Relaxed structures from a DFT study of a vacancy of O at the 180° domain wall on (100) in polar orthorhombic (Pca21) Hf0.5Zr0.5O2

They can include metastable forms and reference structures, such as a clean host or a free molecule. Learned potentials proposed many of the starting structures, and made any amorphous part.

The defect with the wall at one place (Hf32O127Zr32), relaxed in r2SCAN+rVV10:
191
Lattice="5.0629 5.039 0 -5.0629 5.039 0 0.1845 -0.3159 42.0486" pbc="T T T"
O -1.27 3.876 0.131
O 3.793 3.876 0.131
O -3.848 6.12 0.474
O 1.215 6.12 0.474
Hf -0.175 2.442 1.155
Hf -0.175 7.481 1.155
Zr -2.667 4.796 1.463
Zr 2.396 4.796 1.463
O -1.01 5.894 2.125
O 4.053 5.894 2.126
O 1.111 3.429 2.485
O 1.111 8.468 2.485
O -1.411 3.46 2.744
O -1.411 8.499 2.744
O -3.477 5.824 3.207
O 1.586 5.824 3.207
Hf -0.169 4.817 3.781
Hf -0.169 9.856 3.781
Zr 2.38 2.439 4.098
Zr 2.38 7.478 4.098
O -0.881 1.444 4.696
O -0.881 6.483 4.696
O 1.116 3.83 5.132
O 1.116 8.869 5.132
O -1.404 3.83 5.357
O 3.659 3.83 5.357
O -3.408 6.517 5.875
O 1.655 6.517 5.875
Hf -0.147 2.484 6.41
Hf -0.147 7.523 6.41
Zr -2.669 4.829 6.734
Zr 2.394 4.829 6.734
O -0.846 5.838 7.297
O 4.217 5.838 7.297
O 1.126 3.466 7.779
O 1.126 8.505 7.779
O -1.388 3.467 7.979
O -1.388 8.506 7.979
O -3.375 5.82 8.516
O 1.688 5.82 8.516
Hf -0.136 4.839 9.035
Hf 4.927 4.84 9.036
Zr 2.401 2.487 9.366
Zr 2.401 7.526 9.366
O -0.822 1.496 9.918
O -0.822 6.535 9.918
O 1.137 3.873 10.414
O 1.137 8.912 10.414
O -1.382 3.871 10.601
O 3.681 3.87 10.602
O -3.362 6.567 11.15
O 1.7 6.567 11.15
Hf -0.123 2.518 11.663
Hf -0.123 7.556 11.663
Zr -2.65 4.861 11.994
Zr 2.412 4.86 11.994
O -0.813 0.825 12.541
O -0.814 5.865 12.542
O 1.144 3.493 13.046
O 1.143 8.532 13.045
O -1.37 3.497 13.228
O -1.37 8.537 13.231
O -3.348 5.846 13.777
O 1.715 5.845 13.775
Hf -0.115 4.87 14.29
Hf 4.947 4.871 14.289
Zr 2.419 2.52 14.624
Zr 2.418 7.558 14.62
O -0.804 1.527 15.17
O -0.798 6.569 15.173
O -3.909 3.908 15.672
O 1.156 3.908 15.673
O -1.363 3.904 15.85
O 3.702 3.9 15.859
O 1.716 1.559 16.402
O 1.721 6.603 16.402
Hf -0.109 2.548 16.919
Hf -0.102 7.596 16.92
Zr -2.636 4.891 17.239
Zr 2.432 4.892 17.253
O -0.788 0.854 17.806
O -0.816 5.918 17.804
O 1.165 3.51 18.295
O 1.16 8.573 18.308
O -1.345 3.544 18.475
O 3.715 3.541 18.508
O -3.328 5.867 19.025
O 1.686 5.878 18.989
Hf -0.109 4.915 19.529
Hf 4.979 4.917 19.574
Zr 2.393 7.597 19.847
Zr 2.434 2.534 19.863
O -0.841 1.547 20.459
O -0.863 6.559 20.473
O 1.18 3.943 20.909
O -1.402 3.937 21.121
O 3.797 3.97 21.139
O 1.563 1.485 21.541
O 1.616 6.602 21.554
Hf -0.081 2.611 22.151
Hf -0.04 7.655 22.159
Zr -2.607 4.97 22.503
Zr 2.445 4.958 22.489
O -1.212 1.284 23.163
O -1.205 6.341 23.163
O 1.345 3.496 23.512
O 1.338 8.557 23.482
O -1.146 3.753 23.766
O 3.906 3.765 23.772
O 1.414 5.966 24.125
O -3.646 5.973 24.154
Zr -2.244 2.295 24.8
Zr -2.242 7.342 24.804
Hf 0.256 4.633 25.114
Hf 0.248 9.685 25.109
O -1.386 5.737 25.742
O 3.669 5.742 25.745
O 1.529 8.35 26.132
O 1.532 3.309 26.153
O -0.981 3.316 26.395
O -0.981 8.361 26.399
O -4.011 5.709 26.839
O 1.061 5.715 26.827
Zr -2.235 4.701 27.423
Zr 2.829 4.7 27.43
Hf 0.292 7.359 27.746
Hf 0.294 2.32 27.75
O -1.5 6.38 28.308
O 3.564 6.38 28.311
O -3.517 3.691 28.79
O 1.546 3.695 28.797
O -0.966 3.707 29.014
O -0.965 8.745 29.016
O 1.017 1.323 29.491
O 1.015 6.36 29.487
Zr -2.232 2.345 30.057
Zr -2.231 7.383 30.059
Hf -4.764 4.689 30.381
Hf 0.299 4.688 30.381
O -1.508 5.685 30.913
O 3.555 5.685 30.913
O 1.557 3.341 31.439
O 1.556 8.38 31.437
O -0.961 3.335 31.643
O -0.961 8.374 31.643
O 1.009 0.678 32.127
O 1.01 5.718 32.125
Zr -2.223 4.721 32.684
Zr 2.84 4.722 32.684
Hf 0.313 2.366 33.013
Hf 0.313 7.405 33.013
O -1.503 6.422 33.54
O 3.559 6.423 33.54
O -3.498 3.737 34.067
O 1.565 3.737 34.068
O -0.949 3.74 34.275
O 4.114 3.74 34.275
O 1.029 1.365 34.752
O 1.028 6.404 34.751
Zr -2.216 2.376 35.317
Zr -2.216 7.415 35.317
Hf -4.738 4.722 35.64
Hf 0.325 4.722 35.64
O -1.474 5.731 36.179
O 3.589 5.73 36.179
O -3.481 3.378 36.692
O 1.582 3.378 36.693
O -0.938 3.377 36.921
O -0.938 8.416 36.921
O 1.061 0.725 37.355
O 1.061 5.764 37.355
Zr -2.202 4.768 37.953
Zr 2.861 4.768 37.953
Hf 0.348 2.39 38.269
Hf 0.348 7.429 38.269
O -1.407 1.382 38.846
O -1.407 6.421 38.846
O -3.474 3.746 39.306
O 1.589 3.746 39.306
O -0.933 3.778 39.567
O 4.13 3.778 39.567
O 1.189 1.312 39.926
O 1.189 6.351 39.926
Zr -2.218 2.41 40.588
Zr 2.845 2.41 40.588
Hf -4.709 4.764 40.895
Hf 0.353 4.764 40.895
O -1.036 1.086 41.578
O -1.036 6.125 41.578
O 1.448 3.331 41.921
O 1.448 8.37 41.921

The defect with the wall at one place (Hf32O127Zr32), relaxed in r2SCAN+rVV10:
191
Lattice="5.0629 5.039 0 -5.0629 5.039 0 0.1845 -0.3159 42.0486" pbc="T T T"
O -1.272 3.875 0.129
O 3.791 3.875 0.129
O -3.852 6.105 0.488
O 1.211 6.105 0.488
Hf -0.198 2.412 1.151
Hf -0.198 7.451 1.151
Zr -2.685 4.754 1.469
Zr 2.378 4.754 1.469
O -1.02 5.85 2.125
O 4.043 5.85 2.125
O 1.098 3.368 2.488
O 1.098 8.407 2.488
O -1.43 3.405 2.74
O -1.43 8.444 2.74
O -3.491 5.753 3.217
O 1.572 5.753 3.217
Hf -0.18 4.741 3.781
Hf -0.18 9.78 3.781
Zr 2.369 2.366 4.098
Zr 2.369 7.405 4.098
O -0.899 1.359 4.696
O -0.899 6.397 4.696
O 1.098 3.738 5.135
O 1.098 8.777 5.135
O -1.417 3.737 5.357
O 3.646 3.737 5.357
O -3.417 6.418 5.875
O 1.645 6.418 5.875
Hf -0.165 2.372 6.41
Hf -0.164 7.411 6.41
Zr -2.687 4.723 6.733
Zr 2.375 4.722 6.733
O -0.856 5.717 7.297
O 4.207 5.717 7.297
O 1.114 3.339 7.78
O 1.114 8.378 7.78
O -1.406 3.339 7.977
O -1.406 8.378 7.977
O -3.393 5.685 8.518
O 1.67 5.685 8.518
Hf -0.149 4.692 9.034
Hf -0.149 9.731 9.034
Zr 2.388 2.347 9.364
Zr 2.388 7.386 9.365
O -0.841 1.343 9.916
O -0.841 6.381 9.916
O 1.119 3.712 10.415
O 1.118 8.751 10.415
O -1.395 3.71 10.601
O 3.668 3.709 10.602
O -3.373 6.399 11.149
O 1.689 6.399 11.149
Hf -0.141 2.336 11.661
Hf -0.141 7.374 11.661
Zr -2.669 4.685 11.993
Zr 2.394 4.685 11.993
O -0.824 5.674 12.541
O 4.24 5.673 12.54
O 1.13 3.297 13.045
O 1.129 8.337 13.045
O -1.389 3.3 13.223
O -1.389 8.34 13.225
O -3.365 5.641 13.78
O 1.698 5.641 13.778
Hf -0.129 4.653 14.287
Hf -0.13 9.693 14.287
Zr 2.406 2.312 14.621
Zr 2.404 7.351 14.618
O -0.819 1.308 15.163
O -0.814 6.349 15.166
O 1.136 3.678 15.675
O 1.135 8.717 15.675
O -1.379 3.677 15.846
O 3.686 3.672 15.852
O -3.351 6.363 16.405
O 1.716 6.369 16.405
Hf -0.127 2.296 16.912
Hf -0.122 7.343 16.913
Zr -2.652 4.648 17.242
Zr 2.413 4.648 17.25
O -0.811 5.646 17.791
O 4.274 5.626 17.793
O 1.151 3.244 18.295
O 1.147 8.304 18.31
O -1.365 3.269 18.46
O -1.368 8.306 18.484
O -3.331 5.586 19.048
O 1.691 5.595 19.012
Hf -0.12 4.614 19.526
Hf -0.103 9.654 19.556
Zr 2.386 7.327 19.845
Zr 2.424 2.27 19.858
O -0.8 1.266 20.43
O -0.837 6.282 20.434
O 1.161 3.653 20.916
O -1.416 3.629 21.102
O 3.782 3.655 21.117
O -3.393 6.305 21.605
O 1.711 6.352 21.607
Hf -0.081 7.293 22.149
Hf -0.124 2.262 22.151
Zr 2.431 4.642 22.487
Zr -2.619 4.662 22.498
O -0.827 5.636 23.075
O 4.19 5.664 23.096
O 1.177 3.258 23.514
O 1.173 8.327 23.463
O -1.336 3.248 23.767
O -1.339 8.285 23.759
O -3.475 5.687 24.189
O 1.596 5.682 24.168
Hf -0.05 4.572 24.795
Hf -0.056 9.615 24.786
Zr 2.446 2.241 25.112
Zr 2.458 7.27 25.107
O -1.205 5.911 25.774
O 3.86 5.91 25.782
O -3.708 3.692 26.125
O 1.356 3.701 26.147
O -1.137 3.442 26.398
O -1.136 8.485 26.397
O 1.425 1.234 26.773
O 1.427 6.271 26.764
Zr -2.231 4.906 27.425
Zr 2.832 4.904 27.431
Hf 0.269 2.566 27.748
Hf 0.268 7.602 27.739
O -1.375 1.462 28.371
O -1.375 6.5 28.367
O -3.515 3.892 28.77
O 1.549 3.894 28.78
O -0.966 3.883 29.028
O 4.098 3.881 29.027
O 1.072 1.489 29.464
O 1.072 6.528 29.46
Zr -2.218 2.499 30.054
Zr 2.847 2.499 30.055
Hf -4.752 4.879 30.376
Hf 0.312 4.879 30.377
O -1.48 5.86 30.939
O 3.582 5.859 30.939
O -3.5 3.506 31.42
O 1.563 3.504 31.423
O -0.949 3.493 31.647
O -0.948 8.532 31.647
O 1.037 0.837 32.116
O 1.038 5.877 32.115
Zr -2.215 4.853 32.686
Zr 2.848 4.853 32.687
Hf 0.318 2.507 33.009
Hf 0.318 7.546 33.009
O -1.483 1.506 33.547
O -1.483 6.544 33.547
O -3.489 3.853 34.063
O 1.574 3.853 34.064
O -0.945 3.857 34.279
O 4.118 3.857 34.279
O 1.038 1.473 34.748
O 1.037 6.513 34.748
Zr -2.204 2.472 35.317
Zr 2.859 2.472 35.317
Hf -4.728 4.827 35.638
Hf 0.335 4.826 35.638
O -1.468 5.822 36.183
O 3.595 5.822 36.183
O -3.476 3.463 36.69
O 1.587 3.463 36.691
O -0.928 3.46 36.92
O -0.928 8.499 36.92
O 1.074 0.803 37.354
O 1.074 5.842 37.354
Zr -2.198 4.832 37.952
Zr 2.865 4.832 37.952
Hf 0.351 2.456 38.268
Hf 0.351 7.495 38.267
O -1.397 1.443 38.839
O -1.397 6.482 38.839
O -3.462 3.79 39.31
O 1.601 3.79 39.31
O -0.927 3.829 39.566
O 4.136 3.829 39.566
O 1.193 1.346 39.928
O 1.193 6.385 39.928
Zr -2.206 2.442 40.581
Zr 2.857 2.443 40.581
Hf -4.694 4.785 40.899
Hf 0.369 4.785 40.899
O -1.039 1.092 41.566
O -1.039 6.131 41.566
O 1.442 3.322 41.924
O 1.442 8.361 41.924

The defect with the wall at one place (Hf32O127Zr32), relaxed in r2SCAN+rVV10:
191
Lattice="5.0629 5.039 0 -5.0629 5.039 0 0.1845 -0.3159 42.0486" pbc="T T T"
O -1.28 3.879 0.132
O 3.783 3.879 0.132
O -3.857 6.125 0.474
O 1.206 6.125 0.474
Hf -0.184 2.446 1.154
Hf -0.184 7.485 1.154
Zr -2.676 4.8 1.461
Zr 2.387 4.8 1.461
O -1.02 5.899 2.126
O 4.043 5.899 2.126
O 1.101 3.434 2.485
O 1.101 8.473 2.485
O -1.421 3.464 2.745
O -1.421 8.503 2.745
O -3.487 5.828 3.207
O 1.576 5.828 3.207
Hf -0.18 4.822 3.78
Hf 4.883 4.822 3.78
Zr 2.369 2.445 4.096
Zr 2.369 7.484 4.096
O -0.893 1.449 4.696
O -0.893 6.488 4.696
O 1.104 3.834 5.132
O 1.104 8.873 5.132
O -1.416 3.836 5.357
O 3.647 3.836 5.357
O -3.42 6.522 5.875
O 1.643 6.522 5.875
Hf -0.16 2.489 6.408
Hf -0.16 7.528 6.407
Zr -2.682 4.834 6.731
Zr 2.381 4.834 6.731
O -0.86 5.844 7.297
O 4.203 5.843 7.297
O 1.112 3.471 7.78
O 1.112 8.511 7.78
O -1.402 3.472 7.978
O -1.402 8.511 7.979
O -3.389 5.825 8.516
O 1.674 5.825 8.516
Hf -0.151 4.846 9.033
Hf 4.912 4.846 9.033
Zr 2.386 2.494 9.363
Zr 2.385 7.533 9.363
O -0.837 1.503 9.916
O -0.837 6.542 9.916
O 1.121 3.879 10.414
O 1.121 8.918 10.414
O -1.398 3.878 10.599
O 3.665 3.877 10.6
O -3.377 6.574 11.15
O 1.686 6.574 11.15
Hf -0.14 2.524 11.659
Hf -0.14 7.562 11.659
Zr -2.667 4.866 11.991
Zr 2.396 4.865 11.991
O -0.828 0.829 12.538
O -0.828 5.869 12.539
O 1.126 3.499 13.046
O 1.125 8.539 13.046
O -1.388 3.501 13.223
O 3.674 3.502 13.226
O -3.362 5.85 13.78
O 1.701 5.85 13.778
Hf -0.134 4.876 14.285
Hf 4.928 4.877 14.285
Zr 2.401 2.528 14.62
Zr 2.4 7.567 14.617
O -0.814 1.54 15.163
O -0.81 6.58 15.164
O -3.929 3.915 15.674
O 1.134 3.914 15.675
O -1.385 3.915 15.842
O 3.68 3.911 15.848
O 1.709 1.571 16.411
O 1.712 6.615 16.408
Hf -0.128 2.555 16.91
Hf -0.123 7.601 16.911
Zr -2.651 4.896 17.24
Zr 2.412 4.897 17.249
O -0.792 0.848 17.787
O -0.813 5.906 17.784
O 1.144 3.513 18.299
O 1.14 8.576 18.311
O -1.368 3.537 18.456
O 3.692 3.536 18.479
O 1.701 5.869 19.016
O -3.32 5.856 19.061
Hf -0.128 4.908 19.522
Hf 4.954 4.912 19.548
Zr 2.382 7.61 19.846
Zr 2.42 2.556 19.86
O -0.779 1.58 20.418
O -0.818 6.598 20.42
O 1.159 3.967 20.919
O -1.425 3.947 21.084
O 3.772 3.973 21.102
O 1.688 1.601 21.634
O 1.727 6.681 21.633
Hf -0.125 2.608 22.145
Hf -0.079 7.639 22.142
Zr -2.618 4.973 22.495
Zr 2.432 4.951 22.485
O -0.783 5.957 23.041
O -0.831 0.949 23.066
O 1.163 3.588 23.527
O 1.161 8.66 23.476
O -1.347 3.603 23.748
O 3.713 3.604 23.742
O -3.361 5.963 24.249
O 1.701 5.96 24.226
Hf -0.091 4.973 24.79
Hf 4.97 4.981 24.782
Zr -2.62 2.594 25.106
Zr 2.434 2.605 25.111
O -0.855 1.587 25.712
O -0.851 6.627 25.702
O -3.879 3.972 26.124
O 1.184 3.983 26.147
O -1.33 3.991 26.391
O 3.736 3.995 26.391
O 1.594 1.562 26.808
O 1.6 6.599 26.8
Hf -0.052 2.662 27.424
Hf -0.049 7.698 27.415
Zr -2.613 5.003 27.733
Zr 2.451 5 27.739
O -1.202 1.326 28.408
O -1.203 6.365 28.402
O 1.355 3.539 28.773
O 1.355 8.58 28.763
O -1.138 3.793 29.027
O 3.925 3.791 29.026
O -3.636 6.002 29.395
O 1.423 6.005 29.392
Zr -2.233 2.331 30.055
Zr -2.231 7.369 30.055
Hf 0.269 4.669 30.372
Hf 0.267 9.71 30.369
O -1.374 5.775 30.999
O 3.687 5.774 30.998
O 1.547 3.34 31.404
O 1.545 8.38 31.4
O -0.967 3.354 31.659
O -0.967 8.393 31.659
O 1.073 0.707 32.087
O 1.075 5.746 32.086
Zr -2.221 4.736 32.683
Zr 2.843 4.735 32.684
Hf 0.31 2.352 33.003
Hf 0.309 7.391 33.002
O -1.474 1.367 33.574
O -1.475 6.406 33.573
O -3.503 3.724 34.045
O 1.56 3.725 34.046
O -0.954 3.735 34.284
O 4.11 3.735 34.283
O 1.047 1.349 34.735
O 1.046 6.388 34.735
Zr -2.218 2.377 35.318
Zr -2.218 7.416 35.319
Hf -4.745 4.724 35.634
Hf 0.318 4.724 35.634
O -1.466 5.739 36.191
O 3.597 5.738 36.191
O -3.49 3.384 36.684
O 1.573 3.384 36.684
O -0.946 3.381 36.926
O -0.946 8.42 36.926
O 1.063 0.734 37.349
O 1.063 5.773 37.349
Zr -2.208 4.772 37.953
Zr 2.855 4.772 37.953
Hf 0.34 2.391 38.266
Hf 0.34 7.43 38.266
O -1.409 1.382 38.852
O -1.409 6.421 38.852
O -3.482 3.746 39.303
O 1.581 3.746 39.303
O -0.941 3.78 39.57
O 4.121 3.78 39.57
O 1.184 1.312 39.925
O 1.184 6.351 39.925
Zr -2.225 2.413 40.587
Zr 2.837 2.413 40.587
Hf -4.719 4.767 40.892
Hf 0.344 4.768 40.892
O -1.044 1.089 41.58
O -1.044 6.128 41.58
O 1.438 3.335 41.92
O 1.438 8.374 41.92
